Relaxed structures: R32 Ni3Se2(10-11) on Cmmm Ta5B6(111)

6 cells of Ni3Se2(10-11) on 2 of Ta5B6(111), with [2-1-1-3] along [10-1]; the film is strained by +0.9% and −2.9% in the plane and +1.1% along its normal. The learned potential PET-MAD placed the film on the substrate, for up to three pairs of terminations. DFT then relaxed up to 6 Å on each side of the interface, with the rest of the substrate held and the rest of the film rigid, and the same atoms of each slab alone.

The interface (72 B, 54 Ni, 36 Se and 60 Ta atoms), relaxed in r2SCAN+rVV10:
222
Lattice="-9.0835 0 0 -3.4563 -11.3575 0 0 0 38.4" pbc="T T F"
B -8.467 -3.171 6.531
B -3.925 -3.171 6.531
Ta -6.206 -3.831 6.61
Ta -1.664 -3.831 6.61
B -10.739 -6.237 6.848
B -6.197 -6.237 6.848
Ta -8.468 -5.592 6.785
Ta -3.926 -5.592 6.785
B -9.569 -1.97 7.255
B -5.027 -1.97 7.255
B -4.982 -0.256 7.383
B -0.44 -0.256 7.383
Ta -7.307 -1.181 7.509
Ta -2.765 -1.181 7.509
B -7.279 -7.332 7.842
B -2.737 -7.332 7.842
B -9.573 -10.488 8.131
B -5.032 -10.488 8.131
Ta -9.556 -7.967 8.098
Ta -5.014 -7.967 8.098
Ta -11.836 -9.813 8.284
Ta -7.294 -9.813 8.284
B -6.107 -2.887 8.736
B -1.565 -2.887 8.736
Ta -8.389 -3.606 8.829
Ta -3.847 -3.606 8.829
Ta -10.658 -5.378 9.007
Ta -6.116 -5.378 9.007
B -8.383 -6.116 9.05
B -3.841 -6.116 9.05
B -7.193 -0.008 9.562
B -2.651 -0.008 9.562
B -7.207 -1.789 9.748
B -2.666 -1.789 9.748
Ta -4.945 -0.916 9.667
Ta -0.403 -0.916 9.667
Ta -7.199 -7.779 10.322
Ta -2.657 -7.779 10.322
B -9.472 -7.054 10.257
B -4.93 -7.054 10.257
Ta -9.47 -9.581 10.496
Ta -4.928 -9.581 10.496
B -11.748 -10.301 10.574
B -7.206 -10.301 10.574
B -8.3 -2.642 10.978
B -3.758 -2.642 10.978
Ta -6.03 -3.365 11.055
Ta -1.488 -3.365 11.055
Ta -8.3 -5.172 11.232
Ta -3.758 -5.172 11.232
B -10.568 -5.906 11.303
B -6.027 -5.906 11.303
B -8.298 -11.146 11.814
B -3.756 -11.146 11.814
Ta -7.112 -0.68 11.903
Ta -2.571 -0.68 11.903
B -9.383 -1.571 11.992
B -4.842 -1.571 11.992
B -7.113 -6.829 12.52
B -2.571 -6.829 12.52
Ta -9.383 -7.555 12.593
Ta -4.842 -7.555 12.593
B -9.383 -10.065 12.845
B -4.842 -10.065 12.845
Ta -11.654 -9.35 12.773
Ta -7.112 -9.35 12.773
B -5.927 -2.425 13.218
B -1.385 -2.425 13.218
Ta -8.198 -3.14 13.29
Ta -3.656 -3.14 13.29
B -8.198 -5.662 13.543
B -3.656 -5.662 13.543
Ta -10.469 -4.936 13.47
Ta -5.927 -4.936 13.47
B -10.469 -10.92 14.071
B -5.927 -10.92 14.071
Ta -4.731 -0.456 14.169
Ta -0.189 -0.458 14.16
B -2.464 -1.35 14.257
B -7.007 -1.348 14.255
Ta -6.996 -7.332 14.841
Ta -2.451 -7.329 14.84
B -9.269 -6.592 14.769
B -4.729 -6.593 14.766
Ta -9.26 -9.128 15.026
Ta -4.731 -9.132 15.022
B -11.541 -9.856 15.088
B -6.998 -9.847 15.103
B -8.083 -2.199 15.502
B -3.555 -2.204 15.504
Ta -5.819 -2.916 15.556
Ta -1.276 -2.913 15.559
Ta -3.545 -4.714 15.725
B -10.356 -5.439 15.808
B -5.822 -5.444 15.808
Ta -8.085 -4.715 15.752
B -8.09 -10.714 16.352
B -3.528 -10.7 16.352
Ta -6.882 -0.234 16.415
Ta -2.344 -0.237 16.425
B -9.152 -1.129 16.534
B -4.631 -1.145 16.536
B -6.89 -6.371 17.023
B -2.345 -6.371 17.014
Ta -9.161 -7.106 17.093
Ta -4.619 -7.12 17.075
Ta -11.413 -8.868 17.242
B -4.606 -9.628 17.346
Ta -6.892 -8.913 17.303
B -9.158 -9.636 17.361
B -1.169 -1.972 17.714
Ta -7.994 -2.701 17.841
Ta -3.443 -2.691 17.815
B -5.72 -2.017 17.842
B -3.467 -5.21 18.025
Ta -10.278 -4.504 17.987
Ta -5.722 -4.516 17.957
B -7.977 -5.181 18.165
B -5.705 -10.474 18.552
Ta -12.512 -11.352 18.667
B -10.258 -10.502 18.687
B -6.802 -0.901 18.721
B -2.242 -0.927 18.724
Ta -4.564 -0.027 18.689
B -4.487 -6.184 19.139
B -9.015 -6.194 19.217
Ta -6.787 -6.849 19.372
Ta -2.25 -6.766 19.385
B -11.316 -9.313 19.467
Ta -9.085 -8.67 19.527
Ta -4.485 -8.682 19.475
B -6.793 -9.424 19.64
Ni -1.02 -2.316 19.681
Ni -5.657 -11.2 20.414
Se -2.207 -4.203 20.588
Se -8.038 -2.764 20.771
Ni -6.761 -0.745 20.765
Ni -4.247 -5.257 20.868
Se -4.506 -1.356 20.972
Ni -8.858 -6.576 21.16
Ni -7.923 -10.45 21.282
Ni -11.455 -8.448 21.267
Ni -6.187 -8.73 21.458
Se -4.036 -10.066 21.651
Se -5.939 -6.483 21.795
Ni -9.216 -1.016 21.8
Ni -2.027 -6.02 22.033
Ni -7.373 -4.71 22.015
Se -9.301 -8.696 22.074
Ni -3.671 -3.123 22.146
Ni -9.012 -3.226 23.131
Ni -5.403 -1.398 23.137
Se -7.386 -0.269 23.203
Ni -5.275 -11.096 23.25
Se -3.268 -7.489 23.346
Ni -7.469 -7.308 23.309
Se -9.188 -5.538 23.292
Ni -3.857 -5.249 23.332
Se -5.601 -3.734 23.321
Se -1.885 -2.043 23.256
Se -7.082 -9.712 23.401
Ni -10.92 -9.321 23.536
Se -6.309 -6.739 25.344
Se -4.345 -10.503 25.386
Ni -8.651 -6.634 25.373
Ni -5.064 -4.754 25.417
Se -2.72 -4.809 25.372
Se -8.157 -2.94 25.382
Ni -1.384 -2.881 25.382
Se -4.545 -1.065 25.366
Ni -6.854 -1.032 25.376
Ni -6.665 -10.539 25.476
Se -9.845 -8.617 25.45
Ni -3.112 -8.556 25.456
Ni -8.999 -10.511 26.46
Ni -5.395 -8.618 26.46
Ni -10.875 -6.726 26.46
Ni -7.271 -4.833 26.46
Ni -3.667 -2.94 26.46
Ni -9.146 -1.047 26.46
Ni -5.348 -10.951 27.514
Ni -10.827 -9.058 27.514
Ni -7.223 -7.165 27.514
Ni -3.619 -5.272 27.514
Ni -9.099 -3.379 27.514
Ni -5.495 -1.486 27.514
Se -7.235 -9.522 27.563
Se -3.631 -7.629 27.563
Se -9.111 -5.736 27.563
Se -5.507 -3.843 27.563
Se -1.903 -1.95 27.563
Se -7.383 -0.057 27.563
Ni -6.716 -10.451 29.613
Se -4.343 -10.543 29.597
Se -9.823 -8.65 29.597
Ni -3.112 -8.558 29.613
Se -6.219 -6.758 29.597
Ni -8.592 -6.665 29.613
Se -2.615 -4.865 29.597
Ni -4.988 -4.772 29.613
Se -8.094 -2.972 29.597
Ni -1.384 -2.879 29.613
Se -4.49 -1.079 29.597
Ni -6.864 -0.986 29.613
Ni -8.933 -10.559 30.717
Ni -5.329 -8.666 30.717
Ni -10.809 -6.773 30.717
Ni -7.205 -4.88 30.717
Ni -3.601 -2.987 30.717
Ni -9.08 -1.095 30.717
Ni -5.383 -11.127 31.57
Ni -10.862 -9.233 31.57
Ni -7.259 -7.341 31.57
Ni -3.655 -5.448 31.57
Ni -9.134 -3.555 31.57
Ni -5.53 -1.662 31.57
Se -7.12 -9.626 31.904
Se -3.517 -7.733 31.904
Se -8.996 -5.84 31.904
Se -5.392 -3.947 31.904
Se -1.788 -2.054 31.904
Se -7.268 -0.161 31.904

The slab of Cmmm Ta5B6(111) alone (72 B and 60 Ta atoms), relaxed in r2SCAN+rVV10:
132
Lattice="-9.0835 0 0 -3.4563 -11.3575 0 0 0 26.88" pbc="T T F"
B -8.467 -3.171 6.94
B -3.925 -3.171 6.94
Ta -6.206 -3.831 7.019
Ta -1.664 -3.831 7.019
Ta -8.468 -5.592 7.194
Ta -3.926 -5.592 7.194
B -10.739 -6.237 7.257
B -6.197 -6.237 7.257
B -9.569 -1.97 7.664
B -5.027 -1.97 7.664
B -4.982 -0.256 7.792
B -0.44 -0.256 7.792
Ta -7.307 -1.181 7.918
Ta -2.765 -1.181 7.918
B -7.279 -7.332 8.251
B -2.737 -7.332 8.251
B -9.573 -10.488 8.54
B -5.032 -10.488 8.54
Ta -9.556 -7.967 8.507
Ta -5.014 -7.967 8.507
Ta -11.836 -9.813 8.693
Ta -7.294 -9.813 8.693
B -6.107 -2.887 9.144
B -1.565 -2.887 9.144
Ta -8.389 -3.606 9.237
Ta -3.847 -3.606 9.237
Ta -10.658 -5.378 9.416
Ta -6.116 -5.378 9.416
B -8.383 -6.116 9.459
B -3.841 -6.116 9.459
B -7.193 -0.008 9.971
B -2.651 -0.008 9.971
Ta -4.945 -0.916 10.076
Ta -0.403 -0.916 10.076
B -7.207 -1.789 10.157
B -2.666 -1.789 10.157
Ta -7.199 -7.779 10.731
Ta -2.657 -7.779 10.731
B -9.472 -7.054 10.666
B -4.93 -7.054 10.666
Ta -9.47 -9.581 10.905
Ta -4.928 -9.581 10.905
B -11.748 -10.301 10.983
B -7.206 -10.301 10.983
B -8.3 -2.642 11.387
B -3.758 -2.642 11.387
Ta -6.03 -3.365 11.463
Ta -1.488 -3.365 11.463
Ta -8.3 -5.172 11.641
Ta -3.758 -5.172 11.641
B -10.568 -5.906 11.712
B -6.027 -5.906 11.712
B -8.298 -11.146 12.222
B -3.756 -11.146 12.222
Ta -7.112 -0.68 12.312
Ta -2.571 -0.68 12.312
B -9.383 -1.571 12.401
B -4.842 -1.571 12.401
B -7.113 -6.829 12.929
B -2.571 -6.829 12.929
Ta -9.383 -7.555 13.002
Ta -4.842 -7.555 13.002
Ta -11.654 -9.35 13.182
Ta -7.112 -9.35 13.182
B -9.383 -10.065 13.254
B -4.842 -10.065 13.254
B -5.927 -2.425 13.627
B -1.385 -2.425 13.627
Ta -8.198 -3.14 13.699
Ta -3.656 -3.14 13.699
Ta -10.469 -4.936 13.879
Ta -5.927 -4.936 13.879
B -8.198 -5.662 13.952
B -3.656 -5.662 13.952
B -10.469 -10.92 14.48
B -5.927 -10.92 14.48
Ta -4.736 -0.455 14.564
Ta -0.194 -0.455 14.564
B -7.011 -1.347 14.659
B -2.469 -1.347 14.659
B -9.276 -6.591 15.176
B -4.734 -6.591 15.176
Ta -6.998 -7.332 15.251
Ta -2.456 -7.332 15.251
Ta -9.269 -9.126 15.418
Ta -4.727 -9.126 15.418
B -11.542 -9.85 15.492
B -7.001 -9.85 15.492
B -8.108 -2.193 15.909
B -3.567 -2.193 15.909
Ta -5.832 -2.908 15.981
Ta -1.29 -2.908 15.981
B -10.373 -5.441 16.226
B -5.832 -5.441 16.226
Ta -8.093 -4.716 16.166
Ta -3.551 -4.716 16.166
B -8.098 -10.704 16.742
B -3.557 -10.704 16.742
Ta -6.894 -0.232 16.802
Ta -2.353 -0.232 16.802
B -9.188 -1.129 16.931
B -4.646 -1.129 16.931
B -6.903 -6.386 17.431
B -2.361 -6.386 17.431
Ta -9.172 -7.112 17.481
Ta -4.631 -7.112 17.481
B -9.183 -9.607 17.732
B -4.642 -9.607 17.732
Ta -11.446 -8.894 17.658
Ta -6.904 -8.894 17.658
Ta -8.01 -2.668 18.209
Ta -3.469 -2.668 18.209
Ta -10.293 -4.525 18.388
Ta -5.751 -4.525 18.388
B -5.736 -2.037 18.433
B -1.194 -2.037 18.433
B -8.035 -5.153 18.666
B -3.494 -5.153 18.666
Ta -8.017 -11.309 18.978
Ta -3.476 -11.309 18.978
B -6.863 -0.886 19.114
B -2.321 -0.886 19.114
B -10.282 -10.541 19.308
B -5.74 -10.541 19.308
Ta -6.82 -6.902 19.695
Ta -2.278 -6.902 19.695
B -9.112 -6.253 19.66
B -4.57 -6.253 19.66
Ta -9.091 -8.662 19.832
Ta -4.549 -8.662 19.832
B -11.364 -9.296 19.987
B -6.822 -9.296 19.987
